Relaxed structures: Fm-3m Pd(111) on Fd-3m YIr2(111)

4 cells of Pd(111) on 1 of YIr2(111), with [01-1] along [10-1]; the film is strained by −3.6% and −3.6% in the plane and +3.8% along its normal. The learned potential PET-MAD placed the film on the substrate, for up to three pairs of terminations. DFT then relaxed up to 6 Å on each side of the interface, with the rest of the substrate held and the rest of the film rigid, and the same atoms of each slab alone.

The interface (12 Ir, 24 Pd and 6 Y atoms), relaxed in r2SCAN+rVV10:
42
Lattice="5.3129 0 0 -2.6565 4.6011 0 0 0 38.4" pbc="T T F"
Ir 1.322 0.755 6.749
Ir 4.009 0.752 6.747
Ir 2.66 3.083 6.743
Y 0.005 3.065 8.014
Ir 2.662 1.535 8.864
Y -2.653 4.599 9.327
Ir -1.306 2.31 10.961
Ir 1.316 2.305 10.966
Ir 0.004 4.584 10.963
Y 0 0 12.608
Ir -0.002 3.07 13.184
Y 2.655 1.536 13.655
Ir -0.008 1.525 15.333
Ir -1.34 3.842 15.334
Ir 1.333 3.847 15.333
Y 2.649 1.539 16.965
Ir 0 0 17.518
Y -0.004 3.071 17.912
Pd 1.318 0.779 19.734
Pd 3.969 0.776 19.717
Pd 2.641 3.071 19.736
Pd -0.021 3.08 20.431
Pd 2.677 1.516 22.133
Pd 0.019 1.486 22.467
Pd -1.341 3.835 22.513
Pd 1.373 3.832 22.471
Pd 1.337 2.287 24.742
Pd 3.975 2.284 24.749
Pd 2.658 0.004 24.751
Pd 2.653 4.595 24.803
Pd 1.301 0.774 27.09
Pd 3.957 0.774 27.09
Pd -0.027 3.074 27.09
Pd 2.629 3.074 27.09
Pd -0.023 1.539 29.402
Pd 2.633 1.539 29.402
Pd -1.351 3.84 29.402
Pd 1.305 3.84 29.402
Pd 2.632 0.008 31.741
Pd 5.288 0.008 31.741
Pd 1.303 2.308 31.741
Pd 3.96 2.308 31.741

The slab of Fd-3m YIr2(111) alone (12 Ir and 6 Y atoms), relaxed in r2SCAN+rVV10:
18
Lattice="5.3129 0 0 -2.6565 4.6011 0 0 0 25.6" pbc="T T F"
Ir 1.322 0.755 7.188
Ir 4.009 0.752 7.186
Ir 2.66 3.083 7.182
Y 0.005 3.065 8.452
Ir 2.662 1.535 9.302
Y -2.653 4.599 9.766
Ir -1.306 2.31 11.4
Ir 1.316 2.305 11.405
Ir 0.004 4.584 11.402
Y 0 0 13.046
Ir -0.001 3.071 13.641
Y 2.661 1.533 14.042
Ir 0.004 1.517 15.775
Ir -1.34 3.842 15.769
Ir 1.345 3.842 15.776
Y 2.656 1.535 17.254
Ir 0.001 0.001 17.965
Y 0.003 3.066 18.465

The strained slab of Fm-3m Pd(111) alone (24 Pd atoms), relaxed in r2SCAN+rVV10:
24
Lattice="5.3129 0 0 -2.6565 4.6011 0 0 0 25.6" pbc="T T F"
Pd 1.343 0.725 6.969
Pd 3.999 0.725 6.97
Pd 0.014 3.025 6.969
Pd 2.671 3.025 6.968
Pd 0.002 1.505 9.302
Pd 2.659 1.505 9.301
Pd -1.326 3.806 9.301
Pd 1.331 3.806 9.301
Pd 1.321 2.285 11.629
Pd 3.978 2.285 11.629
Pd -0.007 4.586 11.629
Pd 2.65 4.586 11.629
Pd 1.31 0.765 13.953
Pd 3.966 0.765 13.953
Pd -0.018 3.065 13.953
Pd 2.638 3.065 13.953
Pd -0.014 1.53 16.266
Pd 2.642 1.53 16.266
Pd -1.342 3.831 16.266
Pd 1.314 3.831 16.266
Pd 1.312 2.3 18.604
Pd 3.969 2.3 18.604
Pd -0.016 4.6 18.604
Pd 2.641 4.6 18.604

The interface (12 Ir, 24 Pd and 6 Y atoms), relaxed in r2SCAN+rVV10:
42
Lattice="5.3129 0 0 -2.6565 4.6011 0 0 0 40.32" pbc="T T F"
Y 0.008 3.064 7.216
Ir 1.307 0.744 8.629
Ir 4.02 0.748 8.633
Ir 2.662 3.098 8.628
Y 0.004 3.067 10.357
Ir 2.66 1.532 10.749
Y -2.655 4.6 11.344
Ir 2.656 0 12.947
Ir -1.328 2.301 12.947
Ir 1.328 2.301 12.947
Y 5.305 0.003 14.652
Ir -0.003 3.068 15.072
Y 2.655 1.532 15.752
Ir -0.008 1.576 17.307
Ir -1.303 3.815 17.29
Ir 1.281 3.812 17.307
Y 2.652 1.531 19.122
Ir 2.65 4.593 19.297
Pd -0.014 1.513 21.423
Pd -1.332 3.797 21.397
Pd 1.308 3.8 21.408
Pd 2.64 1.502 21.719
Pd 2.647 4.558 23.814
Pd 1.303 2.267 23.893
Pd 3.988 2.267 23.885
Pd -0.011 4.542 23.881
Pd 1.299 0.729 26.203
Pd 3.959 0.729 26.2
Pd -0.028 3.031 26.218
Pd 2.629 3.033 26.204
Pd -0.065 1.517 28.534
Pd 2.591 1.517 28.534
Pd -1.393 3.818 28.534
Pd 1.263 3.818 28.534
Pd 1.267 2.283 30.846
Pd 3.924 2.283 30.846
Pd -0.061 4.584 30.846
Pd 2.596 4.584 30.846
Pd 1.266 0.752 33.185
Pd 3.922 0.752 33.185
Pd -0.062 3.052 33.185
Pd 2.594 3.052 33.185

The slab of Fd-3m YIr2(111) alone (12 Ir and 6 Y atoms), relaxed in r2SCAN+rVV10:
18
Lattice="5.3129 0 0 -2.6565 4.6011 0 0 0 25.6" pbc="T T F"
Y 0.008 3.064 6.726
Ir 1.307 0.744 8.138
Ir 4.02 0.748 8.142
Ir 2.662 3.098 8.137
Y 0.004 3.067 9.867
Ir 2.66 1.532 10.259
Y -2.655 4.6 10.854
Ir 2.656 0 12.456
Ir -1.328 2.301 12.456
Ir 1.328 2.301 12.456
Y 5.306 0.004 14.118
Ir -0.005 3.07 14.63
Y 2.659 1.533 15.175
Ir 0.011 1.545 16.802
Ir -1.341 3.842 16.755
Ir 1.323 3.82 16.801
Y 2.667 1.527 18.463
Ir 5.295 0.01 18.872

The interface (12 Ir, 24 Pd and 6 Y atoms), relaxed in r2SCAN+rVV10:
42
Lattice="5.3129 0 0 -2.6565 4.6011 0 0 0 40.32" pbc="T T F"
Ir -2.643 4.596 7.137
Y 0.004 3.06 7.55
Ir 1.34 0.761 9.205
Ir 3.983 0.769 9.197
Ir 2.653 3.05 9.186
Y 0 3.063 10.831
Ir 2.659 1.529 11.384
Y 2.656 4.596 11.882
Ir 2.656 0 13.551
Ir -1.328 2.301 13.551
Ir 1.328 2.301 13.551
Y 5.304 0.001 15.139
Ir 0.02 3.076 15.726
Y 2.642 1.527 16.253
Ir -0.042 1.497 17.84
Ir -1.393 3.836 17.815
Ir 1.292 3.829 17.969
Y 2.627 1.526 19.477
Pd 0.148 0.078 20.19
Pd -0.188 2.977 20.153
Pd 3.303 0.374 21.795
Pd 1.928 2.653 21.795
Pd -1.363 3.811 23.115
Pd -0.032 1.512 23.196
Pd 2.634 1.518 24.108
Pd 1.303 3.818 24.137
Pd 0.714 0.41 25.826
Pd -0.611 2.715 25.851
Pd 3.386 0.42 26.399
Pd 2.065 2.716 26.398
Pd 0.742 1.942 28.574
Pd 3.399 1.942 28.574
Pd -0.586 4.243 28.574
Pd 2.071 4.243 28.574
Pd -0.585 1.171 30.886
Pd 2.072 1.171 30.886
Pd -1.913 3.472 30.886
Pd 0.743 3.472 30.886
Pd 0.745 0.407 33.225
Pd 3.401 0.407 33.225
Pd -0.584 2.708 33.225
Pd 2.073 2.708 33.225

The slab of Fd-3m YIr2(111) alone (12 Ir and 6 Y atoms), relaxed in r2SCAN+rVV10:
18
Lattice="5.3129 0 0 -2.6565 4.6011 0 0 0 25.6" pbc="T T F"
Ir -2.643 4.596 6.73
Y 0.004 3.06 7.142
Ir 1.34 0.761 8.797
Ir 3.983 0.769 8.79
Ir 2.653 3.05 8.779
Y 0 3.063 10.424
Ir 2.659 1.529 10.976
Y 2.656 4.596 11.474
Ir 2.656 0 13.144
Ir -1.328 2.301 13.144
Ir 1.328 2.301 13.144
Y 5.307 0.003 14.73
Ir -0.001 3.067 15.337
Y 2.658 1.532 15.74
Ir -0.001 1.51 17.445
Ir -1.354 3.847 17.436
Ir 1.347 3.849 17.444
Y 2.654 1.533 18.853
